Relaxed structures from a DFT study of the fcc Rh(111) / 7 atomic planes of hcp Ti(0001) / fcc Rh(111) junction

They can include metastable forms and reference structures, such as a clean host or a free molecule. Learned potentials proposed many of the starting structures, and made any amorphous part.

The stack (Rh160Ti91), relaxed in r2SCAN under constraints:
251
Lattice="10.6948 0 0 -5.3474 9.262 0 0 0 49" pbc="T T F"
Rh 0 1.544 6.5
Rh 2.674 1.544 6.5
Rh 5.347 1.544 6.5
Rh 8.021 1.544 6.5
Rh -1.337 3.859 6.5
Rh 1.337 3.859 6.5
Rh 4.011 3.859 6.5
Rh 6.684 3.859 6.5
Rh -2.674 6.175 6.5
Rh 0 6.175 6.5
Rh 2.674 6.175 6.5
Rh 5.347 6.175 6.5
Rh -4.011 8.49 6.5
Rh -1.337 8.49 6.5
Rh 1.337 8.49 6.5
Rh 4.011 8.49 6.5
Rh 1.337 0.772 8.7
Rh 4.011 0.772 8.7
Rh 6.684 0.772 8.7
Rh 9.358 0.772 8.7
Rh 0 3.087 8.7
Rh 2.674 3.087 8.7
Rh 5.347 3.087 8.7
Rh 8.021 3.087 8.7
Rh -1.337 5.403 8.7
Rh 1.337 5.403 8.7
Rh 4.011 5.403 8.7
Rh 6.684 5.403 8.7
Rh -2.674 7.718 8.7
Rh 0 7.718 8.7
Rh 2.674 7.718 8.7
Rh 5.347 7.718 8.7
Rh 0.007 0.006 10.874
Rh 8.02 0.005 10.86
Rh 1.334 2.315 10.878
Rh 3.998 2.32 10.875
Rh 6.669 2.318 10.868
Rh 9.351 2.314 10.873
Rh -0.002 4.62 10.875
Rh 2.672 4.636 10.874
Rh 5.341 4.637 10.874
Rh 8.016 4.624 10.874
Rh -4.006 6.946 10.874
Rh -1.335 6.933 10.868
Rh 1.339 6.942 10.862
Rh 4.018 6.956 10.869
Rh -2.672 9.258 10.874
Rh -0.007 9.259 10.861
Rh 1.336 8.489 13.02
Rh 2.667 1.534 13.087
Rh -0.006 1.554 13.086
Rh 5.312 1.555 13.055
Rh 7.986 1.554 13.056
Rh -1.36 3.848 13.084
Rh 1.345 3.861 13.087
Rh 4.008 3.884 13.085
Rh 6.661 3.869 13.08
Rh 0.003 6.14 13.058
Rh -2.673 6.152 13.08
Rh 2.696 6.199 13.06
Rh 5.364 6.19 13.081
Rh -3.991 8.479 13.085
Rh -1.331 8.456 13.059
Rh 4.037 8.514 13.056
Rh 6.6 0.748 15.243
Rh 3.961 0.701 15.344
Rh 9.322 0.856 15.342
Rh 1.425 5.392 15.344
Rh 0.069 7.655 15.257
Rh 2.7 7.807 15.253
Rh 1.323 0.803 15.384
Rh 0.031 3.087 15.383
Rh 2.654 3.061 15.384
Rh 5.261 3.083 15.375
Rh 7.929 3.061 15.371
Rh -1.295 5.332 15.38
Rh 6.682 5.405 15.402
Rh 4.03 5.493 15.375
Rh -2.604 7.657 15.374
Rh 5.39 7.794 15.378
Ti 9.971 0.076 17.449
Ti 7.22 0.926 17.434
Ti -1.498 3.076 17.424
Ti 6.332 3.763 17.449
Ti 3.385 4.382 17.425
Ti 0.405 5.209 17.448
Ti 2.504 7.168 17.435
Ti -0.428 8.125 17.436
Ti -3.274 8.757 17.424
Ti 4.274 1.667 17.452
Ti 1.318 2.318 17.497
Ti -2.436 5.937 17.452
Ti 5.409 6.518 17.453
Ti 8.759 1.4 19.744
Ti 5.86 2.064 19.717
Ti 7.92 4.223 19.714
Ti 5.014 4.907 19.714
Ti 2.149 5.597 19.747
Ti -0.732 6.38 19.718
Ti -3.636 7.084 19.713
Ti 4.17 7.773 19.72
Ti 1.317 8.492 19.689
Ti -1.606 9.22 19.748
Ti 0.889 0.644 19.752
Ti 2.98 2.784 19.755
Ti 0.082 3.528 19.754
Ti 7.083 0.887 22.032
Ti 6.256 3.74 22.047
Ti -2.383 5.888 22.048
Ti 5.428 6.589 22.048
Ti 2.543 7.303 22.039
Ti -0.325 8.023 22.039
Ti 9.958 0.176 22.056
Ti 4.202 1.608 22.057
Ti 1.318 2.317 22.064
Ti -1.56 3.03 22.063
Ti 3.372 4.456 22.065
Ti 0.49 5.17 22.059
Ti -3.209 8.731 22.064
Ti 8.715 1.362 24.345
Ti 5.851 2.083 24.336
Ti 7.898 4.229 24.336
Ti 5.02 4.934 24.346
Ti -0.746 6.357 24.346
Ti -3.625 7.068 24.347
Ti 4.197 7.775 24.337
Ti 1.312 8.498 24.334
Ti -1.564 9.202 24.347
Ti 0.906 0.66 24.356
Ti 2.961 2.795 24.356
Ti 0.091 3.506 24.357
Ti 2.134 5.647 24.357
Ti 9.961 0.182 26.637
Ti 7.074 0.892 26.63
Ti 4.201 1.605 26.63
Ti -1.564 3.029 26.629
Ti 6.25 3.745 26.634
Ti 3.376 4.461 26.645
Ti 0.488 5.167 26.646
Ti 2.552 7.31 26.629
Ti -0.325 8.011 26.635
Ti 1.322 2.314 26.65
Ti -2.393 5.88 26.651
Ti 5.433 6.6 26.651
Ti -3.2 8.723 26.655
Ti 8.739 1.36 28.939
Ti 5.841 2.103 28.939
Ti 7.909 4.172 28.944
Ti 4.152 7.796 28.946
Ti 1.299 8.481 28.94
Ti -1.526 9.236 28.947
Ti 0.925 0.638 28.975
Ti 2.985 2.8 28.979
Ti 0.078 3.483 28.98
Ti 5.026 4.956 28.973
Ti 2.123 5.659 28.979
Ti -0.767 6.349 28.973
Ti -3.62 7.068 29.001
Ti 10.035 0.245 31.242
Ti 7.076 0.893 31.196
Ti 1.396 2.338 31.244
Ti 6.164 3.782 31.242
Ti 3.321 4.513 31.241
Ti 0.472 5.095 31.24
Ti -0.315 7.915 31.244
Ti 4.259 1.652 31.268
Ti -1.551 2.959 31.269
Ti -2.431 5.742 31.256
Ti 5.33 6.699 31.257
Ti 2.483 7.335 31.268
Ti -3.064 8.76 31.258
Rh 2.988 1.647 33.321
Rh 8.405 1.648 33.31
Rh 0.318 1.671 33.318
Rh 5.783 1.673 33.309
Rh 4.459 3.919 33.313
Rh 1.739 3.99 33.291
Rh 7.176 3.98 33.347
Rh -0.914 4.081 33.318
Rh 3.148 6.242 33.32
Rh 0.448 6.379 33.314
Rh 4.364 8.549 33.35
Rh -0.967 8.705 33.35
Rh 1.727 8.65 33.308
Rh 5.82 6.244 33.44
Rh -2.244 6.396 33.436
Rh -3.691 8.599 33.448
Rh 0.368 0.143 35.638
Rh 3.044 0.141 35.636
Rh 5.746 0.141 35.607
Rh 8.419 0.121 35.607
Rh 4.392 2.435 35.608
Rh 7.097 2.448 35.606
Rh -0.935 2.471 35.608
Rh 1.718 2.456 35.613
Rh 3.079 4.739 35.613
Rh 5.755 4.727 35.635
Rh -2.247 4.786 35.633
Rh 0.421 4.776 35.612
Rh 4.421 7.043 35.635
Rh -0.906 7.101 35.636
Rh 1.761 7.065 35.608
Rh -3.607 7.077 35.672
Rh 1.726 0.905 37.825
Rh 4.408 0.901 37.82
Rh 7.086 0.902 37.815
Rh 9.75 0.907 37.818
Rh 0.398 3.223 37.819
Rh 3.073 3.211 37.819
Rh 5.75 3.207 37.818
Rh 8.424 3.223 37.819
Rh -0.925 5.543 37.824
Rh 1.746 5.533 37.819
Rh 4.417 5.52 37.825
Rh 7.091 5.529 37.832
Rh 3.08 7.845 37.82
Rh 5.745 7.846 37.832
Rh -2.27 7.854 37.833
Rh 0.411 7.855 37.818
Rh 0.404 1.674 39.993
Rh 3.078 1.674 39.993
Rh 5.752 1.674 39.993
Rh 8.426 1.674 39.993
Rh -0.932 3.99 39.993
Rh 1.741 3.99 39.993
Rh 4.415 3.99 39.993
Rh 7.089 3.99 39.993
Rh -2.269 6.305 39.993
Rh 0.404 6.305 39.993
Rh 3.078 6.305 39.993
Rh 5.752 6.305 39.993
Rh -3.606 8.621 39.993
Rh -0.932 8.621 39.993
Rh 1.741 8.621 39.993
Rh 4.415 8.621 39.993
Rh 0.404 0.131 42.193
Rh 3.078 0.131 42.193
Rh 5.752 0.131 42.193
Rh 8.426 0.131 42.193
Rh -0.932 2.446 42.193
Rh 1.741 2.446 42.193
Rh 4.415 2.446 42.193
Rh 7.089 2.446 42.193
Rh -2.269 4.762 42.193
Rh 0.404 4.762 42.193
Rh 3.078 4.762 42.193
Rh 5.752 4.762 42.193
Rh -3.606 7.077 42.193
Rh -0.932 7.077 42.193
Rh 1.741 7.077 42.193
Rh 4.415 7.077 42.193

The stack (Rh160Ti91), relaxed in r2SCAN under constraints:
251
Lattice="10.6948 0 0 -5.3474 9.262 0 0 0 49" pbc="T T F"
Rh 0 1.544 6.5
Rh 2.674 1.544 6.5
Rh 5.347 1.544 6.5
Rh 8.021 1.544 6.5
Rh -1.337 3.859 6.5
Rh 1.337 3.859 6.5
Rh 4.011 3.859 6.5
Rh 6.684 3.859 6.5
Rh -2.674 6.175 6.5
Rh 0 6.175 6.5
Rh 2.674 6.175 6.5
Rh 5.347 6.175 6.5
Rh -4.011 8.49 6.5
Rh -1.337 8.49 6.5
Rh 1.337 8.49 6.5
Rh 4.011 8.49 6.5
Rh 1.337 0.772 8.7
Rh 4.011 0.772 8.7
Rh 6.684 0.772 8.7
Rh 9.358 0.772 8.7
Rh 0 3.087 8.7
Rh 2.674 3.087 8.7
Rh 5.347 3.087 8.7
Rh 8.021 3.087 8.7
Rh -1.337 5.403 8.7
Rh 1.337 5.403 8.7
Rh 4.011 5.403 8.7
Rh 6.684 5.403 8.7
Rh -2.674 7.718 8.7
Rh 0 7.718 8.7
Rh 2.674 7.718 8.7
Rh 5.347 7.718 8.7
Rh 0.008 0.01 10.867
Rh 2.679 0.001 10.874
Rh -1.34 2.321 10.861
Rh 1.343 2.321 10.875
Rh 4.011 2.312 10.875
Rh 6.675 2.315 10.862
Rh -0.007 4.628 10.874
Rh 2.672 4.63 10.878
Rh 5.336 4.636 10.877
Rh 8.007 4.633 10.871
Rh -1.341 6.939 10.874
Rh 1.336 6.934 10.873
Rh -4.014 6.953 10.874
Rh 4.01 6.952 10.872
Rh 0.002 9.249 10.867
Rh 2.676 9.258 10.86
Rh 8.013 1.547 13.02
Rh 2.692 1.533 13.088
Rh 5.351 1.513 13.059
Rh 0.022 1.568 13.056
Rh -1.373 3.868 13.064
Rh 1.328 3.869 13.087
Rh 4.005 3.854 13.087
Rh 6.651 3.874 13.062
Rh -2.692 6.183 13.082
Rh -0.021 6.16 13.083
Rh 2.684 6.175 13.086
Rh 5.349 6.201 13.084
Rh -3.99 8.505 13.078
Rh -1.333 8.466 13.08
Rh 1.341 8.453 13.051
Rh 4.034 8.514 13.051
Rh 6.737 0.705 15.241
Rh 9.368 0.856 15.233
Rh 5.289 3.02 15.344
Rh 7.923 3.06 15.28
Rh 2.77 7.713 15.334
Rh 4.074 0.715 15.378
Rh 1.367 0.855 15.378
Rh 2.662 3.116 15.387
Rh -0.035 3.158 15.354
Rh -1.417 5.371 15.377
Rh 1.378 5.395 15.38
Rh 4.003 5.38 15.385
Rh 6.61 5.417 15.382
Rh 0.051 7.643 15.374
Rh -2.661 7.722 15.402
Rh 5.376 7.819 15.364
Ti 9.308 0.251 17.433
Ti 6.375 1.223 17.433
Ti 3.508 1.852 17.434
Ti 8.653 3.277 17.439
Ti 5.717 4.008 17.439
Ti -0.086 5.429 17.42
Ti 4.811 6.724 17.422
Ti 1.822 7.556 17.449
Ti -3.85 8.865 17.448
Ti 0.715 2.451 17.463
Ti 2.75 4.668 17.495
Ti -2.943 6.106 17.454
Ti -1.01 8.291 17.453
Ti 3.145 0.172 19.721
Ti 0.263 0.863 19.72
Ti 8.104 1.582 19.691
Ti 5.18 2.312 19.746
Ti 7.295 4.411 19.717
Ti 1.513 5.875 19.749
Ti -1.339 6.579 19.712
Ti 6.446 7.262 19.713
Ti 3.583 7.946 19.742
Ti 0.699 8.736 19.72
Ti 2.325 2.998 19.758
Ti -0.508 3.753 19.751
Ti 4.422 5.134 19.75
Ti 9.328 0.395 22.037
Ti 6.461 1.115 22.039
Ti 8.515 3.237 22.044
Ti -2.999 6.09 22.048
Ti 3.58 1.821 22.065
Ti 0.697 2.524 22.059
Ti 5.639 3.961 22.057
Ti 2.754 4.672 22.056
Ti -0.124 5.381 22.064
Ti 4.809 6.807 22.062
Ti 1.925 7.524 22.052
Ti -0.947 8.238 22.051
Ti -3.833 8.943 22.05
Ti 3.156 0.155 24.348
Ti 0.279 0.863 24.347
Ti 8.101 1.584 24.346
Ti 5.23 2.292 24.346
Ti 2.334 3.015 24.346
Ti -0.546 3.716 24.348
Ti 7.288 4.434 24.346
Ti 4.396 5.137 24.347
Ti 1.528 5.863 24.345
Ti -1.361 6.581 24.346
Ti 6.463 7.277 24.344
Ti 3.575 8.007 24.345
Ti 0.691 8.717 24.346
Ti 6.463 1.113 26.649
Ti 3.578 1.822 26.629
Ti 0.698 2.525 26.639
Ti 5.643 3.962 26.636
Ti 2.754 4.669 26.636
Ti -0.123 5.38 26.63
Ti -2.999 6.091 26.643
Ti 4.81 6.81 26.628
Ti 1.927 7.523 26.634
Ti -0.945 8.238 26.644
Ti -3.832 8.942 26.642
Ti 9.328 0.396 26.652
Ti 8.518 3.239 26.656
Ti 5.179 2.307 28.942
Ti 2.329 2.994 28.943
Ti 4.416 5.137 28.936
Ti 1.519 5.884 28.94
Ti 3.586 7.95 28.945
Ti 3.149 0.173 28.98
Ti 0.26 0.86 28.972
Ti 8.101 1.586 29.002
Ti -0.497 3.75 28.951
Ti 7.298 4.418 28.974
Ti -1.337 6.574 28.978
Ti 6.455 7.259 28.974
Ti 0.707 8.733 28.974
Ti 0.718 2.42 31.245
Ti 5.7 4.019 31.232
Ti 2.757 4.67 31.196
Ti -2.92 6.119 31.246
Ti 1.85 7.566 31.249
Ti -0.99 8.285 31.238
Ti -3.846 8.869 31.239
Ti 9.28 0.266 31.256
Ti 6.355 1.212 31.253
Ti 3.517 1.839 31.271
Ti 8.654 3.286 31.262
Ti -0.052 5.427 31.268
Ti 4.823 6.736 31.263
Rh 4.234 0.736 33.317
Rh 1.534 0.872 33.317
Rh 5.459 3.041 33.343
Rh 2.814 3.146 33.31
Rh -1.282 5.401 33.327
Rh 1.516 5.43 33.308
Rh 4.143 5.4 33.308
Rh 6.749 5.411 33.32
Rh -2.53 7.746 33.291
Rh 0.184 7.671 33.309
Rh 2.914 7.726 33.346
Rh 5.517 7.825 33.314
Rh 6.914 0.728 33.419
Rh 9.545 0.88 33.439
Rh 0.115 3.199 33.357
Rh 8.1 3.083 33.467
Rh 5.508 1.531 35.632
Rh 0.181 1.591 35.639
Rh 2.848 1.556 35.609
Rh -1.217 3.893 35.642
Rh 1.484 3.893 35.607
Rh 4.158 3.871 35.606
Rh 6.802 3.891 35.64
Rh -2.546 6.209 35.615
Rh 0.128 6.188 35.609
Rh 2.833 6.198 35.606
Rh 5.497 6.221 35.606
Rh -3.842 8.529 35.611
Rh -1.184 8.493 35.612
Rh 1.492 8.479 35.63
Rh 4.186 8.535 35.631
Rh 8.175 1.561 35.673
Rh 0.16 0.032 37.824
Rh 2.831 0.023 37.819
Rh 5.503 0.01 37.824
Rh 8.177 0.017 37.831
Rh -1.184 2.343 37.834
Rh 1.498 2.345 37.82
Rh 4.167 2.334 37.819
Rh 6.832 2.334 37.832
Rh -2.536 4.657 37.826
Rh 0.147 4.653 37.822
Rh 2.825 4.653 37.815
Rh 5.488 4.658 37.818
Rh -3.864 6.975 37.819
Rh -1.19 6.963 37.819
Rh 1.488 6.958 37.817
Rh 4.162 6.973 37.818
Rh 1.49 0.794 39.993
Rh 4.164 0.794 39.993
Rh 6.838 0.794 39.993
Rh 9.511 0.794 39.993
Rh 0.153 3.11 39.993
Rh 2.827 3.11 39.993
Rh 5.501 3.11 39.993
Rh 8.174 3.11 39.993
Rh -1.183 5.425 39.993
Rh 1.49 5.425 39.993
Rh 4.164 5.425 39.993
Rh 6.838 5.425 39.993
Rh -2.52 7.741 39.993
Rh 0.153 7.741 39.993
Rh 2.827 7.741 39.993
Rh 5.501 7.741 39.993
Rh 0.153 1.566 42.193
Rh 2.827 1.566 42.193
Rh 5.501 1.566 42.193
Rh 8.174 1.566 42.193
Rh -1.183 3.882 42.193
Rh 1.49 3.882 42.193
Rh 4.164 3.882 42.193
Rh 6.838 3.882 42.193
Rh -2.52 6.197 42.193
Rh 0.153 6.197 42.193
Rh 2.827 6.197 42.193
Rh 5.501 6.197 42.193
Rh -3.857 8.513 42.193
Rh -1.183 8.513 42.193
Rh 1.49 8.513 42.193
Rh 4.164 8.513 42.193

The stack (Rh160Ti91), relaxed in r2SCAN under constraints:
251
Lattice="10.6948 0 0 -5.3474 9.262 0 0 0 49" pbc="T T F"
Rh 0 1.544 6.5
Rh 2.674 1.544 6.5
Rh 5.347 1.544 6.5
Rh 8.021 1.544 6.5
Rh -1.337 3.859 6.5
Rh 1.337 3.859 6.5
Rh 4.011 3.859 6.5
Rh 6.684 3.859 6.5
Rh -2.674 6.175 6.5
Rh 0 6.175 6.5
Rh 2.674 6.175 6.5
Rh 5.347 6.175 6.5
Rh -4.011 8.49 6.5
Rh -1.337 8.49 6.5
Rh 1.337 8.49 6.5
Rh 4.011 8.49 6.5
Rh 1.337 0.772 8.7
Rh 4.011 0.772 8.7
Rh 6.684 0.772 8.7
Rh 9.358 0.772 8.7
Rh 0 3.087 8.7
Rh 2.674 3.087 8.7
Rh 5.347 3.087 8.7
Rh 8.021 3.087 8.7
Rh -1.337 5.403 8.7
Rh 1.337 5.403 8.7
Rh 4.011 5.403 8.7
Rh 6.684 5.403 8.7
Rh -2.674 7.718 8.7
Rh 0 7.718 8.7
Rh 2.674 7.718 8.7
Rh 5.347 7.718 8.7
Rh -0.001 0.002 10.88
Rh 2.667 0 10.882
Rh 5.332 0.004 10.867
Rh 8.012 0.003 10.866
Rh 1.337 2.311 10.878
Rh 4.003 2.322 10.877
Rh 6.676 2.316 10.873
Rh 9.355 2.306 10.875
Rh 0.001 4.619 10.862
Rh 2.678 4.635 10.863
Rh 5.351 4.638 10.872
Rh 8.023 4.625 10.871
Rh -1.339 6.941 10.865
Rh 1.334 6.947 10.855
Rh -4.005 6.951 10.877
Rh 4.017 6.956 10.865
Rh 0.002 6.144 13.03
Rh 2.694 6.2 13.029
Rh 1.299 8.501 13.037
Rh -0.006 1.544 13.097
Rh 7.988 1.544 13.077
Rh 2.676 1.551 13.099
Rh 5.327 1.564 13.07
Rh -1.342 3.83 13.063
Rh 1.356 3.854 13.054
Rh 4.028 3.89 13.075
Rh 6.686 3.86 13.066
Rh -2.66 6.148 13.08
Rh 5.371 6.186 13.069
Rh -4.012 8.491 13.098
Rh -1.354 8.48 13.069
Rh 3.998 8.511 13.069
Rh 1.403 5.411 15.211
Rh 6.592 0.763 15.347
Rh -1.277 5.325 15.338
Rh 4.041 5.5 15.342
Rh -0.042 7.646 15.261
Rh 2.62 7.773 15.256
Rh 3.969 0.713 15.378
Rh 1.345 0.772 15.45
Rh 9.342 0.805 15.394
Rh 0.087 3.078 15.363
Rh 2.724 3.097 15.386
Rh 5.338 3.13 15.365
Rh 8.009 3.055 15.366
Rh 6.725 5.408 15.369
Rh -2.707 7.69 15.398
Rh 5.312 7.793 15.374
Ti 7.65 1.031 17.439
Ti 4.695 1.805 17.421
Ti -1.123 3.166 17.422
Ti 6.752 3.896 17.429
Ti 3.823 4.536 17.45
Ti 0.869 5.309 17.427
Ti -1.909 6.13 17.443
Ti 5.974 6.719 17.429
Ti 3.144 7.367 17.446
Ti 0.232 8.288 17.438
Ti 10.495 0.286 17.495
Ti 1.74 2.455 17.491
Ti -2.687 8.947 17.499
Ti 5.922 0.613 19.747
Ti 3.061 1.313 19.733
Ti 0.148 1.997 19.734
Ti 7.983 2.701 19.739
Ti 5.109 3.428 19.739
Ti 2.217 4.16 19.726
Ti -0.679 4.821 19.739
Ti 7.176 5.562 19.739
Ti 1.407 6.986 19.699
Ti -1.442 7.699 19.73
Ti -4.337 8.39 19.731
Ti 3.446 9.105 19.728
Ti 4.327 6.262 19.751
Ti 0.991 5.333 22.04
Ti 3.05 7.455 22.047
Ti 0.183 8.178 22.047
Ti 10.454 0.33 22.059
Ti 7.581 1.052 22.061
Ti 4.701 1.768 22.068
Ti 1.814 2.482 22.059
Ti -1.067 3.19 22.063
Ti 6.753 3.901 22.059
Ti 3.875 4.61 22.058
Ti -1.885 6.04 22.057
Ti 5.934 6.746 22.069
Ti -2.699 8.889 22.06
Ti 0.169 1.992 24.345
Ti 2.232 4.141 24.346
Ti 1.413 6.989 24.349
Ti 3.466 9.117 24.347
Ti 5.931 0.575 24.359
Ti 3.052 1.287 24.353
Ti 7.987 2.716 24.352
Ti 5.108 3.434 24.358
Ti -0.637 4.849 24.351
Ti 7.172 5.563 24.351
Ti 4.286 6.278 24.361
Ti -1.464 7.703 24.35
Ti -4.345 8.413 24.353
Ti 10.459 0.34 26.647
Ti 7.585 1.057 26.639
Ti 4.695 1.772 26.645
Ti 1.812 2.478 26.635
Ti -1.058 3.192 26.642
Ti 6.756 3.9 26.646
Ti 0.996 5.333 26.645
Ti -1.88 6.037 26.636
Ti 0.182 8.177 26.644
Ti -2.705 8.884 26.643
Ti 3.871 4.622 26.659
Ti 5.93 6.745 26.657
Ti 3.059 7.469 26.663
Ti 5.947 0.604 28.968
Ti 3.032 1.291 28.974
Ti 0.17 1.997 28.965
Ti 7.985 2.727 28.964
Ti 5.105 3.454 28.975
Ti 2.202 4.114 28.953
Ti -0.645 4.851 28.963
Ti 7.206 5.559 28.956
Ti 4.289 6.28 29.004
Ti 1.436 6.99 28.979
Ti -1.45 7.685 28.971
Ti -4.36 8.391 28.973
Ti 3.456 9.168 28.967
Ti 4.642 1.762 31.209
Ti 0.198 8.261 31.212
Ti -2.661 8.847 31.205
Ti -0.139 0.312 31.259
Ti 7.597 1.123 31.282
Ti 1.777 2.457 31.273
Ti -1.061 3.196 31.274
Ti 6.709 3.858 31.264
Ti 3.752 4.58 31.256
Ti 0.951 5.409 31.252
Ti -1.845 6.027 31.281
Ti 5.998 6.644 31.264
Ti 3.101 7.579 31.28
Rh 6.918 0.145 33.344
Rh 4.293 0.206 33.255
Rh 1.618 0.261 33.305
Rh 0.273 2.495 33.334
Rh 3.043 2.525 33.327
Rh 5.669 2.529 33.307
Rh 8.284 2.556 33.338
Rh -1.008 4.83 33.336
Rh 0.276 7.111 33.32
Rh -2.413 7.224 33.322
Rh 9.548 0.205 33.367
Rh 1.696 4.776 33.361
Rh 4.372 4.872 33.44
Rh 7.011 4.93 33.353
Rh 5.597 7.241 33.434
Rh 2.94 7.108 33.507
Rh 0.257 0.987 35.622
Rh 2.962 0.989 35.605
Rh 5.635 0.992 35.606
Rh 8.283 1.003 35.641
Rh -1.051 3.298 35.636
Rh 1.621 3.276 35.632
Rh 4.321 3.305 35.631
Rh 6.986 3.329 35.626
Rh -2.36 5.622 35.632
Rh 0.303 5.584 35.63
Rh -1.046 7.925 35.603
Rh -3.723 7.952 35.632
Rh 2.972 5.587 35.676
Rh 5.663 5.644 35.663
Rh 1.608 7.918 35.653
Rh 4.272 7.946 35.674
Rh 1.625 1.748 37.825
Rh 4.3 1.755 37.821
Rh 6.964 1.763 37.827
Rh 9.64 1.756 37.831
Rh 0.292 4.064 37.831
Rh 2.967 4.06 37.837
Rh 5.641 4.078 37.835
Rh 8.313 4.077 37.83
Rh -1.041 6.389 37.826
Rh 1.625 6.379 37.841
Rh 4.302 6.388 37.847
Rh 6.983 6.397 37.835
Rh -2.382 8.707 37.821
Rh 0.283 8.703 37.825
Rh 2.951 8.706 37.841
Rh 5.633 8.707 37.837
Rh 1.628 0.212 40.001
Rh 4.301 0.212 40.001
Rh 6.975 0.212 40.001
Rh 9.649 0.212 40.001
Rh 0.291 2.528 40.001
Rh 2.965 2.528 40.001
Rh 5.638 2.528 40.001
Rh 8.312 2.528 40.001
Rh -1.046 4.843 40.001
Rh 1.628 4.843 40.001
Rh 4.301 4.843 40.001
Rh 6.975 4.843 40.001
Rh -2.383 7.159 40.001
Rh 0.291 7.159 40.001
Rh 2.965 7.159 40.001
Rh 5.638 7.159 40.001
Rh 0.291 0.984 42.202
Rh 2.965 0.984 42.202
Rh 5.638 0.984 42.202
Rh 8.312 0.984 42.202
Rh -1.046 3.299 42.202
Rh 1.628 3.299 42.202
Rh 4.301 3.299 42.202
Rh 6.975 3.299 42.202
Rh -2.383 5.615 42.202
Rh 0.291 5.615 42.202
Rh 2.965 5.615 42.202
Rh 5.638 5.615 42.202
Rh -3.72 7.93 42.202
Rh -1.046 7.93 42.202
Rh 1.628 7.93 42.202
Rh 4.301 7.93 42.202
